Relaxed structures: amorphous Hf60Zn40 oxide

A learned potential made each cell by melting and quenching, and DFT then relaxed it at 0 K.

A cell of the glass, with its volume free (Hf23O61Zn15), relaxed in r2SCAN+rVV10:
99
Lattice="10.7178 0 0 0 10.7178 0 0 0 10.7178" pbc="T T T"
Zn 1.859 10.385 0.303
Hf 5.252 3.8 0.48
O 1.098 4.312 0.484
O 9.562 6.013 0.534
Hf 7.568 1.601 0.612
O 6.519 10.591 0.887
O 3.732 2.706 0.966
O 3.269 6.308 1.033
O 3.553 9.738 1.06
Zn 9.636 9.99 1.072
Hf 7.702 6.599 1.165
Zn 4.373 7.89 1.217
O 0.66 9.351 1.437
Hf 0.19 7.319 1.473
Hf 1.876 2.613 1.691
O 6.711 2.909 1.802
O 6.26 7.866 1.832
O 8.93 8.277 1.849
O 8.907 0.859 1.904
O 5.136 4.954 2.12
O 1.96 0.774 2.493
O 1.749 7.397 2.767
Hf 7.204 9.373 2.795
O 0 2.749 2.902
O 7.798 5.489 2.85
O 2.438 4.201 2.999
Hf 3.503 5.95 3.042
Hf 2.236 9.537 2.988
O 10.463 6.064 3.176
O 3.974 8.32 3.304
O 5.762 10.581 3.4
Hf 6.332 4.28 3.584
Hf 9.377 1.555 3.757
Zn 0.681 4.291 3.814
O 8.645 10.276 4.049
O 0.577 9.043 4.281
O 7.769 2.574 4.432
O 5.011 2.948 4.36
Zn 9.024 5.616 4.426
Zn 6.082 1.388 4.457
O 5.142 5.79 4.467
O 6.693 8.365 4.535
Hf 0.758 7.044 4.713
O 2.563 6.227 4.799
Hf 4.783 9.46 4.843
O 2.958 10.249 4.761
O 10.417 0.975 5.357
O 0.042 4.935 5.528
O 7.441 5.103 5.483
O 9.484 7.422 5.623
Hf 9.73 9.489 5.61
Zn 3.743 2.911 5.735
Hf 6.335 6.836 5.828
Zn 1.613 0.277 5.924
O 5.579 0.263 6.078
O 4.603 7.977 6.184
Zn 7.274 3.401 6.296
O 1.446 7.41 6.639
O 2.637 1.684 6.738
O 2.914 4.462 6.668
Hf 3.291 6.458 6.667
O 0.515 9.802 6.979
O 5.453 2.954 7.11
Zn 0.954 4.128 7.102
O 8.533 10.19 7.075
Zn 9.615 1.236 7.165
O 5.274 5.856 7.399
Zn 9.217 6.512 7.426
O 7.878 2.081 7.575
O 7.255 7.505 7.592
Hf 5.979 1.103 7.802
O 0.297 2.198 8.136
Zn 4.31 4.077 8.118
O 8.807 4.938 8.43
O 9.93 8.008 8.529
Hf 1.203 8.319 8.461
O 2.868 6.943 8.593
Hf 2.318 1.578 8.715
O 0.743 5.214 8.704
Hf 8.254 9.131 8.798
O 6.506 10.231 8.932
O 4.283 0.815 9.032
Zn 7.663 3.549 8.974
O 1.954 10.092 9.117
O 2.77 3.432 9.165
Hf 6.019 6.675 9.185
Zn 10.273 1.414 9.809
O 4.529 5.155 9.791
O 6.305 2.452 9.876
O 4.928 8.174 9.933
Hf 10.144 4.586 10.043
Hf 2.429 5.529 10.044
O 9.071 10.622 10.029
O 7.545 7.756 10.116
Hf 4.993 10.126 10.35
O 9.045 2.852 10.419
O 1.122 7.262 10.417
O 6.845 5.299 10.552
O 1.285 1.531 10.659

A cell of the glass, with its volume free (Hf23O62Zn16), relaxed in r2SCAN+rVV10:
101
Lattice="10.7102 0 0 0 10.7102 0 0 0 10.7102" pbc="T T T"
Zn 1.133 10.538 0.083
Hf 1.052 7.068 0.232
O 3.226 7.266 0.213
Hf 7.032 8.745 0.243
Hf 3.864 9.306 0.262
O 10.133 6.034 0.445
O 5.105 2.475 0.818
O 2.827 0.251 0.988
O 7.494 4.845 0.995
O 0.472 8.845 1.044
Hf 7.062 1.248 1.13
O 1.076 2.366 1.209
O 8.211 10.221 1.155
O 3.775 4.845 1.319
O 5.697 10.305 1.265
O 5.819 7.463 1.441
O 8.956 1.992 1.487
O 8.373 7.71 1.518
Hf 1.697 4.263 1.718
Hf 3.99 6.71 2.14
Zn 8.536 3.736 2.239
O 1.617 6.336 2.197
O 3.631 8.773 2.266
Hf 9.552 9.128 2.291
Hf 7.312 6.332 2.537
Hf 4.919 3.6 2.554
Hf 10.52 1.809 2.747
O 6.735 2.537 2.77
Zn 2.156 10.032 2.769
O 10.655 3.93 2.881
O 2.949 3.287 3.043
O 5.519 5.462 3.113
O 0.248 10.574 3.106
Zn 5.103 9.983 3.165
O 8.419 4.998 3.733
O 10.331 7.849 3.707
O 3.475 0.283 4.013
O 3.258 6.493 4.094
O 8.771 9.753 4.12
O 8.958 2.078 4.208
O 7.367 7.355 4.232
Hf 1.288 6.882 4.272
O 6.468 0.171 4.438
O 4.953 2.755 4.503
O 1.778 8.933 4.479
Hf 2.932 2.053 4.644
O 0.912 2.227 4.553
Hf 6.912 2.052 4.831
O 5.128 8.496 4.786
Hf 9.985 3.766 4.951
O 0.484 5.332 5.244
Zn 4.817 6.556 5.177
Hf 10.512 9.401 5.178
Hf 7.139 9.05 5.309
Zn 3.491 9.386 5.273
Zn 7.362 5.614 5.435
O 8.097 3.819 5.958
O 5.507 5.072 6.113
O 0.685 7.689 6.278
O 3.124 2.206 6.621
O 8.909 9.139 6.554
O 7.127 7.158 6.802
O 6.242 2.069 6.898
O 10.394 3.228 6.943
Zn 4.743 3.409 6.929
O 6.141 9.768 6.989
O 0.51 10.36 6.961
O 3.215 9.569 7.148
Zn 0.461 5.779 7.258
O 8.439 1.164 7.548
Zn 1.535 3.025 7.579
O 2.129 4.845 7.579
Hf 8.525 3.135 7.825
Zn 5.991 5.798 7.915
Zn 4.865 8.609 7.879
Hf 1.491 8.686 7.905
Zn 3.047 0.681 7.982
O 9.448 5.962 8.149
Hf 8.547 7.747 8.088
O 4.352 6.816 8.161
Hf 6.424 0.531 8.301
Hf 9.673 10.534 8.361
O 7.174 4.441 8.758
O 10.326 8.645 8.839
O 4.461 4.035 8.851
O 1.534 6.953 8.929
O 4.628 0.853 9.09
Hf 3.128 5.519 9.144
O 7.892 9.695 9.11
O 2.032 1.981 9.193
O 9.54 3.555 9.56
O 2.348 9.5 9.587
O 7.584 7.102 9.745
O 5.41 9.037 9.727
O 10.397 0.655 9.935
O 7.126 1.733 9.906
Zn 5.898 3.374 9.914
Zn 0.33 2.518 10.111
Hf 8.671 5.317 10.096
Zn 3.514 1.763 10.534
O 1.701 4.9 10.536

A cell of the glass, with its volume free (Hf23O61Zn15), relaxed in r2SCAN+rVV10:
99
Lattice="10.6781 0 0 0 10.6781 0 0 0 10.6781" pbc="T T T"
O 5.349 8.12 0.071
Zn 1.783 8.988 0.106
O 9.294 4.581 0.321
O 3.23 10.359 0.306
O 6.974 6.165 0.433
O 0.515 7.29 0.608
O 8.544 8.794 0.811
O 1.101 1.818 1.1
O 7.092 2.923 1.15
O 1.508 4.868 1.174
O 4.07 5.857 1.185
O 0.256 9.953 1.323
Zn 4.84 4.097 1.53
Hf 6.825 8.052 1.465
O 3.629 2.619 1.556
Hf 7.838 4.779 1.715
O 2.815 8.317 1.676
O 6.095 10.07 1.727
O 9.376 1.289 1.841
Hf 7.394 0.976 2.05
Zn 4.043 9.724 2.011
Hf 2.397 6.508 2.131
Hf 10.1 8.219 2.072
Zn 1.831 3.298 2.277
O 8.497 6.797 2.369
O 6.112 4.788 2.84
Hf 0.438 0.758 2.873
Zn 4.165 1.795 3.318
O 0.762 7.137 3.268
O 6.155 1.922 3.433
O 8.703 4.593 3.516
O 6.346 7.914 3.473
O 2.155 1.554 3.655
O 7.915 10.55 3.745
O 4.118 10.413 3.848
O 1.134 4.241 3.938
O 3.343 6.336 3.902
O 9.463 8.412 4.119
O 0.955 9.873 4.093
Zn 5.975 9.859 4.096
O 10.192 1.829 4.26
O 4.069 3.653 4.259
Zn 5.151 6.726 4.424
Hf 8.319 6.598 4.457
Hf 6.169 3.633 4.581
Hf 9.963 3.667 4.766
Hf 2.631 4.782 5.077
Hf 0.694 8.001 5.114
Hf 2.527 0.271 5.228
O 6.701 5.588 5.26
O 7.976 3.076 5.53
O 9.946 6.003 5.497
Hf 8.543 9.769 5.514
O 7.845 7.856 6.008
O 6.52 9.917 6.046
O 2.154 9.176 6.218
O 3.957 1.097 6.309
O 1.782 6.554 6.303
O 4.672 7.287 6.289
O 5.401 3.577 6.487
O 2.231 3.609 6.577
O 10.243 8.899 6.553
O 1.227 1.005 6.718
O 10.228 3.512 6.759
O 9.022 0.479 6.928
Zn 5.417 0.365 7.197
Zn 6.371 4.963 7.219
Hf 8.537 2.435 7.344
Zn 3.905 2.812 7.28
Zn 0.03 5.73 7.312
Hf 6.296 8.129 7.273
Hf 3.104 7.79 7.508
Hf 0.62 10.099 7.837
O 6.795 1.45 8.049
Hf 1.086 2.69 8.053
O 4.648 9.249 8.057
O 6.385 6.393 8.432
O 7.593 3.847 8.547
O 0.864 4.633 8.756
O 1.766 8.775 8.816
O 7.372 8.882 8.767
Zn 7.961 10.649 8.765
O 3.453 6.489 8.929
O 9.873 2.226 8.985
O 2.951 2.764 8.95
O 9.665 6.548 8.968
O 9.893 10.002 9.328
O 1.27 0.893 9.378
Zn 8.039 5.549 9.418
Zn 9.039 8.253 9.594
Hf 6.497 2.511 9.873
Zn 4.893 9.845 9.95
O 4.986 1.211 10.015
O 5.344 4.136 10.14
Hf 4.979 6.171 10.111
Hf 0.251 5.461 10.417
O 7.918 0.95 10.508
Hf 10.109 0.953 10.601
Hf 2.953 1.599 10.565

A cell of the glass, with its volume free (Hf23O61Zn15), relaxed in r2SCAN+rVV10:
99
Lattice="10.6329 0 0 0 10.6329 0 0 0 10.6329" pbc="T T T"
Hf 2.876 3.642 0.048
Hf 6.264 4.558 0.025
O 6.773 6.728 0.235
O 3.836 9.894 0.175
Hf 4.824 0.928 0.259
O 1.342 7.994 0.291
O 1.068 2.67 0.382
O 8.23 4.534 0.41
O 10.508 5.386 0.61
O 8.993 7.892 0.793
Hf 9.883 3.535 1.165
O 2.56 5.228 1.212
O 6.861 9.302 1.41
O 3.368 2.134 1.454
Zn 7.258 1.948 1.623
Hf 1.067 6.664 1.737
Zn 1.526 1.285 1.758
Hf 9.538 9.622 1.811
O 5.642 4.395 1.871
Zn 6.677 7.338 2.078
O 5.578 0.94 2.24
O 8.436 0.609 2.294
O 0.753 10.335 2.329
O 8.272 3.295 2.623
Zn 3.814 5.61 2.663
O 0.188 2.607 2.784
O 10.544 8.081 2.804
O 2.418 7.127 3.147
Zn 4.252 2.167 3.231
O 5.474 8.362 3.294
Hf 6.605 10.08 3.288
O 7.769 6.338 3.441
O 0.078 5.71 3.476
Hf 6.883 4.463 3.631
Zn 9.221 1.784 3.68
Zn 1.588 8.989 3.679
O 8.445 9.139 3.692
O 2.832 4.437 3.97
O 5.258 5.727 3.989
Zn 1.538 2.965 4.074
Hf 9.401 7.234 4.286
O 5.405 3.129 4.404
O 2.841 1.584 4.474
O 7.289 0.933 4.598
Hf 1.521 5.744 4.906
Hf 5.374 7.419 5.075
O 9.939 0.79 5.182
Zn 4.259 4.473 5.33
O 2.546 9.58 5.319
O 7.68 3.821 5.366
O 0.716 7.665 5.38
O 3.37 6.672 5.492
O 6.34 9.376 5.508
O 0.862 3.904 5.682
Zn 6.432 2.178 5.814
Hf 8.408 10.257 5.755
O 9.339 5.906 5.97
O 9.024 8.412 6.072
Zn 10.496 2.216 6.246
Hf 2.88 0.704 6.254
O 6.459 6.27 6.429
O 4.814 1.165 6.75
Hf 2.543 8.079 6.744
O 4.657 8.122 6.815
Hf 8.11 4.669 7.118
O 1.403 6.153 7.109
O 4.334 4.628 7.233
O 1.494 1.62 7.302
Hf 10.153 7.297 7.319
O 7.418 0.115 7.417
Hf 5.534 9.872 7.481
O 9.517 3.221 7.605
Zn 0.449 4.438 7.588
O 6.869 2.811 7.798
O 3.357 9.906 7.843
Zn 4.88 2.909 8.042
Hf 5.367 6.482 8.146
O 0.946 8.634 8.055
O 9.703 0.738 8.168
Zn 2.804 5.381 8.33
O 9.692 5.642 8.478
O 3.324 7.276 8.71
O 6.123 8.291 8.707
O 7.039 5.403 8.782
O 8.907 8.018 8.878
Hf 7.897 1.441 9
O 1.734 3.854 8.975
Hf 0.531 1.845 9.131
Zn 10.17 9.698 9.095
O 6.232 0.088 9.546
O 3.95 2.178 9.571
Hf 2.439 9.062 9.699
O 1.21 0.108 9.845
O 4.464 4.913 9.774
O 9.373 2.333 10.227
Hf 8.885 6.257 10.243
Hf 7.374 8.883 10.193
O 8.82 10.31 10.437
O 6.534 2.443 10.546

A cell of the glass, with its volume free (Hf23O62Zn16), relaxed in r2SCAN+rVV10:
101
Lattice="10.7888 0 0 0 10.7888 0 0 0 10.7888" pbc="T T T"
O 4.339 9.056 0.004
O 6.335 1.133 0.141
Hf 7.527 2.887 0.122
Hf 6.009 7.965 0.219
Zn 7.582 10.508 0.184
O 2.64 6.204 0.3
Zn 4.624 0.148 0.358
O 0.722 2.306 0.376
Zn 2.626 2.456 0.824
Hf 4.41 5.163 0.887
O 8.88 4.382 0.979
O 10.586 7.013 0.981
O 2.971 0.601 1.168
Zn 10.047 8.794 1.484
O 6.768 9.319 1.513
Zn 10.51 3.371 1.711
O 0.147 10.553 1.666
O 5.537 6.648 1.915
Hf 1.559 6.689 1.985
O 6.997 2.805 2.131
O 3.93 3.307 2.087
O 2.009 8.613 2.278
O 0.942 4.708 2.482
O 3.333 5.652 2.723
Hf 1.916 10.736 2.732
Zn 7.894 4.253 2.911
Zn 5.391 2.218 2.982
O 9.215 8.787 3.143
Zn 7.287 8.819 3.2
O 1.594 1.962 3.263
O 9.65 3.425 3.488
Hf 2.569 3.878 3.672
O 8.547 5.889 3.652
Hf 4.834 6.485 3.884
O 1.032 6.694 4.021
O 3.353 10.509 4.071
Zn 10.696 1.99 4.308
Hf 10.383 5.278 4.278
O 5.794 0.938 4.44
Zn 1.919 8.483 4.404
O 0.7 9.989 4.444
O 6.133 5.057 4.554
O 6.401 7.656 4.57
O 3.996 2.799 4.71
O 3.684 7.835 4.827
Hf 9.675 9.405 4.948
O 9.402 0.784 5.014
O 0.991 3.832 4.988
O 7.564 9.744 4.952
O 3.625 5.263 5.287
Hf 7.473 0.95 5.533
Hf 7.776 6.303 5.537
O 9.655 7.369 5.513
Hf 3.916 0.828 5.559
O 7.034 2.871 5.975
Hf 5.107 3.969 6.069
O 9.241 4.929 6.062
Hf 6.081 8.934 6.24
O 2.142 0.656 6.631
Hf 3.036 6.9 6.596
O 1.591 8.379 6.633
Zn 0.775 3.775 6.805
O 4.612 10.182 6.796
O 4.976 7.368 6.987
O 4.618 2.262 7.116
O 6.779 5.225 7.094
Zn 10.787 6.995 7.07
O 7.548 7.818 7.089
O 1.419 5.631 7.207
O 7.107 10.7 7.199
O 9.863 9.585 7.268
O 9.94 2.792 7.431
Hf 8.161 3.718 7.446
Hf 0.974 10.068 7.594
O 4.278 4.653 7.932
Zn 2.556 1.575 8.302
O 1.729 3.309 8.422
Zn 5.613 6.198 8.361
Zn 5.635 0.058 8.502
O 2.898 7.074 8.629
O 9.855 7.102 8.742
Hf 8.518 8.623 8.685
O 0.59 1.046 8.78
O 6.872 2.698 8.761
Hf 4.916 3.001 9.098
Hf 2.281 5.223 9.196
O 8.816 4.253 9.318
O 4.136 1.121 9.361
Hf 10.591 3.007 9.368
O 6.649 9.311 9.42
O 1.27 9.549 9.539
O 0.428 4.919 9.949
Zn 2.774 8.389 10.019
O 5.127 6.357 10.15
O 3.367 3.831 10.32
O 7.862 7.219 10.286
O 9.215 1.692 10.37
Hf 9.436 5.941 10.45
O 9.275 9.717 10.373
Hf 0.022 0.258 10.564
O 5.848 3.981 10.727

A cell of the glass, with its volume free (Hf23O61Zn15), relaxed in r2SCAN+rVV10:
99
Lattice="10.773 0 0 0 10.773 0 0 0 10.773" pbc="T T T"
Zn 7.036 8.425 0.029
Hf 9.889 9.401 0.303
O 2.004 2.185 0.394
O 3.402 7.88 0.507
O 9.585 3.16 0.595
O 0.448 7.759 0.594
O 6.909 2.613 0.676
O 5.777 9.688 0.703
O 4.565 1.383 0.877
Hf 2.202 4.059 0.916
O 2.345 10.234 0.85
Zn 5.107 3.184 1.027
O 8.348 0.214 1.08
Hf 4.623 6.266 1.146
Hf 8.058 4.214 1.313
Hf 6.372 0.66 1.409
O 8.512 8.169 1.353
O 2.641 5.917 1.629
Zn 10.691 6.189 1.62
Zn 3.016 1.02 1.842
O 6.524 5.837 2.011
Hf 1.744 8.699 1.995
O 0.039 9.783 2.289
O 4.341 4.205 2.483
Zn 9.52 0.659 2.578
O 9.19 5.46 2.557
O 1.645 3.864 2.953
Hf 7.879 7.208 2.975
O 7.199 3.599 3.125
O 1.083 6.855 3.202
O 6.006 0.772 3.301
O 4.463 6.553 3.311
O 2.221 1.02 3.521
O 9.779 2.502 3.469
O 2.954 9.052 3.546
Hf 2.745 5.49 3.654
O 6.53 8.551 3.732
Hf 5.746 4.786 3.963
O 8.534 0 4.151
Hf 0.861 2.354 4.151
O 9.38 7.873 4.233
Zn 4.595 8.207 4.369
Hf 8.555 3.83 4.616
O 7.306 5.948 4.589
Hf 6.564 10.359 4.735
Hf 0.176 6.812 5.032
O 4.022 4.564 5.146
Hf 2.462 10.358 5.053
Hf 9.703 9.639 5.236
O 0.301 0.587 5.253
O 9.871 5.155 5.338
O 0.874 8.86 5.389
O 4.629 9.999 5.4
O 2.062 6.16 5.497
O 6.641 3.696 5.616
O 0.797 2.989 5.973
O 4.923 7.198 6.038
O 3.171 1.22 6.078
O 8.796 2.504 6.129
Zn 6.872 7.257 6.071
O 7.816 9.093 6.146
Zn 3.661 2.991 6.234
O 6.604 0.639 6.534
Hf 10.33 1.534 7.022
Hf 3.57 6.098 6.986
O 10.528 7.271 7.013
O 2.671 9.683 7.006
O 9.91 10.256 7.204
Hf 7.003 2.542 7.253
Zn 9.482 5.641 7.287
Hf 4.446 0.127 7.435
O 7.821 6.551 7.599
Hf 1.092 8.653 7.643
O 2.935 4.197 7.678
O 4.982 2.191 7.794
Zn 1.169 3.745 7.8
Hf 7.773 10.096 7.963
O 10.117 4.055 8.134
O 5.043 5.549 8.192
O 2.32 7.135 8.288
O 0.947 1.736 8.417
O 5.874 9.761 8.393
O 8.41 1.287 8.457
O 6.931 3.784 8.785
Zn 4.509 3.746 8.896
Hf 6.847 5.749 9.072
O 3.446 0.074 9.198
O 0.75 9.409 9.416
O 8.467 9.151 9.592
Hf 1.591 0.581 9.955
Zn 9.961 4.436 9.959
Zn 1.904 6.996 10.201
Zn 8.916 1.615 10.39
O 5.868 6.915 10.428
O 8.314 5.468 10.493
Zn 4.116 9.593 10.536
O 10.509 0.511 10.713
O 4.039 4.496 10.69
O 0.87 5.158 10.706
